Relaxed crystal structures

Mn3Fe20B6 (Fm-3m), relaxed in r2SCAN:
{"group": "Fm-3m", "cell": {"a": 10.698}, "sites": [["Mn", "4a", 0, 0, 0], ["Mn", "8c", 0.25, 0.25, 0.25], ["Fe", "32f", 0.3847, 0.3847, 0.3847], ["Fe", "48h", 0, 0.1722, 0.1722], ["B", "24e", 0.2729, 0, 0]]}
